Relaxed structures: In0.1875Ga0.8125As0.375P0.625/GaAs0.8125P0.1875 on GaAs(001)

Each layer is strained to the substrate's lattice, and an alloy is one quasirandom cell.

A superlattice of the two layers (As29Ga44In4P19), relaxed in r2SCAN:
96
Lattice="7.9917 0 0 0 7.9917 0 0 0 33.3591" pbc="T T T"
In 4.029 4.041 0.719
Ga 3.996 7.94 0.671
Ga 0.001 7.983 0.667
Ga 7.955 4.003 0.758
As 1.986 7.974 2.093
As 6.007 7.969 2.078
As 1.919 4.003 2.22
P 6.077 4.01 2.188
Ga 1.98 1.957 3.549
Ga 6.018 2.01 3.465
Ga 6.03 5.974 3.523
Ga 1.97 6.027 3.582
P 4.035 1.915 4.779
P 7.956 1.989 4.849
P 4.019 6.07 4.824
P 7.975 5.988 4.908
Ga 4.078 0.016 6.191
Ga 7.928 0.014 6.171
Ga 7.967 3.965 6.219
In 4.018 3.973 6.255
As 1.98 0.087 7.496
P 6.034 0.003 7.587
P 1.879 3.894 7.602
P 6.11 3.996 7.691
Ga 1.9 2.006 8.996
Ga 6.072 1.97 8.962
In 1.917 5.977 9.009
Ga 6.082 6.025 8.967
As 3.998 1.927 10.279
P 7.966 1.992 10.413
As 4.106 6.071 10.374
P 7.878 5.997 10.501
Ga 4.013 0.03 11.799
Ga 7.961 0.019 11.769
Ga 7.914 3.978 11.798
In 4.063 3.969 11.859
As 1.984 0.008 13.18
As 5.999 0.03 13.226
As 1.886 3.994 13.253
P 6.105 3.976 13.318
Ga 1.966 1.987 14.636
Ga 1.972 6.011 14.619
Ga 6.022 5.974 14.6
Ga 6.028 2.025 14.65
P 3.993 2.01 15.918
P 4 5.987 15.899
P 0.004 1.986 15.995
P 7.989 6.013 15.955
Ga 3.991 4.001 17.239
Ga 4.001 7.99 17.218
Ga 0.004 4.015 17.267
Ga 7.986 7.979 17.297
As 2.008 4.012 18.669
As 5.983 4.01 18.662
As 2.019 7.98 18.664
As 5.972 7.982 18.672
Ga 2.001 1.998 20.053
Ga 5.99 2.002 20.055
Ga 2.047 5.997 20.1
Ga 5.945 5.994 20.098
As 0 1.998 21.469
As 3.995 2.001 21.458
As 0 5.996 21.471
P 3.996 5.995 21.462
Ga 3.996 4.043 22.82
Ga 3.997 7.948 22.821
Ga 0 4 22.885
Ga -0.001 7.991 22.887
As 2.024 4.005 24.263
As 5.968 4.005 24.264
As 2.023 7.985 24.267
As 5.969 7.985 24.268
Ga 2.057 2.001 25.67
Ga 5.935 2.001 25.672
Ga 2.05 5.993 25.685
Ga 5.942 5.993 25.687
As 0.001 2.006 27.033
P 3.995 1.998 27.048
As 0.001 5.988 27.036
P 3.995 5.995 27.053
Ga 3.993 0.003 28.378
Ga 3.996 3.995 28.374
Ga 0.004 7.988 28.425
Ga 0 4.003 28.455
As 2.023 4.003 29.831
As 5.968 4.004 29.832
As 2.001 7.987 29.818
As 5.991 7.988 29.804
Ga 1.993 1.995 31.224
Ga 5.997 1.987 31.216
Ga 5.953 6.011 31.245
Ga 2.039 6 31.255
As 3.998 1.915 32.6
As 7.988 5.972 32.641
P 3.999 6.076 32.585
As 7.986 2.018 32.654
